Relaxed structures: In0.3125Ga0.6875As/GaAs0.75P0.25 on In0.125Al0.875As(001)

Each layer is strained to the substrate's lattice, and an alloy is one quasirandom cell.

Bulk GaAs0.75P0.25, strained in its (001) plane (12 As, 16 Ga and 4 P atoms), relaxed in r2SCAN+rVV10:
32
Lattice="8.0865 0 0 0 8.0865 0 0 0 10.9697" pbc="T T T"
Ga 4.053 0.001 0.676
Ga 4.096 4.043 0.708
Ga 8.032 4.051 0.722
Ga 8.078 8.08 0.686
As 2.03 4.05 2.066
P 6.055 4.051 2.068
As 2.03 8.08 2.071
As 6.058 8.08 2.072
Ga 6.06 2.069 3.394
Ga 6.02 6.018 3.43
Ga 2.025 2.025 3.452
Ga 2.073 6.061 3.487
As 4.066 2.028 4.815
As 8.063 2.03 4.81
P 4.069 6.056 4.812
As 8.067 6.056 4.806
Ga 8.036 4.047 6.206
Ga 4.094 4.089 6.171
Ga 4.101 8.039 6.161
Ga 8.028 8.083 6.191
As 2.029 4.05 7.526
P 6.058 4.052 7.533
As 2.027 8.079 7.524
P 6.058 8.078 7.53
Ga 6.056 2.021 8.832
Ga 6.065 6.066 8.845
Ga 2.027 2.028 8.911
Ga 2.02 6.058 8.92
As 4.064 2.028 10.271
As 8.064 2.029 10.273
As 4.063 6.059 10.272
As 8.065 6.058 10.274

A superlattice of the two layers (42 As, 39 Ga, 9 In and 6 P atoms), relaxed in r2SCAN:
96
Lattice="8.0865 0 0 0 8.0865 0 0 0 34.0245" pbc="T T T"
In 0.033 4.061 0.817
Ga 4.015 4.106 0.776
In 4.023 8.031 0.758
In 0.024 8.067 0.793
As 5.963 4.143 2.244
As 6.058 7.991 2.334
As 2.034 0.002 2.432
As 2.125 4.052 2.361
Ga 2.053 2.039 3.798
In 6.043 2.046 3.768
Ga 6.048 6.046 3.753
Ga 2.04 6.055 3.791
As 8.065 6.048 5.157
As 4.066 6.063 5.184
As 0.086 2.032 5.258
As 3.963 2.022 5.301
Ga 4.048 4.077 6.616
Ga 8.082 4.071 6.607
Ga 4.048 8.051 6.617
Ga 8.082 8.053 6.608
As 6.051 0.002 8.044
As 6.064 4.043 8.024
As 2.022 4.142 7.959
As 2.032 7.985 7.98
Ga 2.038 6.049 9.437
Ga 6.048 6.052 9.444
In 2.042 2.033 9.458
Ga 6.043 2.037 9.458
As 0.014 6.065 10.779
As 7.989 2.015 10.901
As 4.027 5.985 10.87
As 4.137 2.117 10.992
In 0.008 4.082 12.437
Ga 4.044 4.091 12.435
In 0.015 8.041 12.45
In 4.034 8.055 12.449
As 5.974 4.165 13.917
As 2.116 4.047 13.972
As 6.068 7.971 14.021
As 2.024 0.006 14.096
Ga 2.039 2.06 15.44
In 6.057 2.05 15.413
Ga 2.04 6.034 15.431
Ga 6.046 6.041 15.456
As 0.004 6.029 16.825
As 3.962 2.037 16.929
As 0.088 2.054 16.915
As 4.039 6.049 16.861
Ga 0.021 8.059 18.227
Ga 4.023 8.072 18.247
Ga 4.066 4.058 18.299
Ga 8.063 4.07 18.305
P 6.058 4.054 19.614
As 6.065 8.076 19.596
As 2.028 4.071 19.676
As 2.023 8.058 19.66
Ga 6.064 2.064 20.933
Ga 2.022 2.021 21.014
Ga 6.023 6.023 20.976
Ga 2.07 6.064 21.083
As 4.071 2.025 22.361
As 8.058 2.028 22.359
P 4.08 6.058 22.373
As 8.056 6.059 22.368
Ga 4.098 4.084 23.719
Ga 4.105 8.042 23.709
Ga 8.025 8.085 23.739
Ga 8.031 4.044 23.75
As 2.025 4.049 25.066
P 6.06 4.049 25.077
As 2.026 8.079 25.062
P 6.059 8.08 25.072
Ga 2.024 2.025 26.445
Ga 6.061 2.018 26.364
Ga 6.067 6.068 26.376
Ga 2.017 6.06 26.456
As 4.069 2.025 27.786
As 8.059 2.019 27.806
As 4.067 6.06 27.793
As 8.06 6.066 27.811
Ga 4.059 0.003 29.159
Ga 4.101 4.038 29.18
Ga 8.024 4.046 29.203
Ga 8.069 8.082 29.209
As 2.032 4.04 30.508
P 6.049 4.046 30.551
As 2.051 8.085 30.556
As 6.032 8.081 30.597
Ga 2.045 2.044 31.918
Ga 6.038 2.087 31.908
Ga 2.089 6.037 31.918
Ga 5.995 5.996 31.933
As 8.086 2.032 33.244
As 0.015 6.052 33.203
As 4.041 2.127 33.343
P 4.024 5.961 33.303
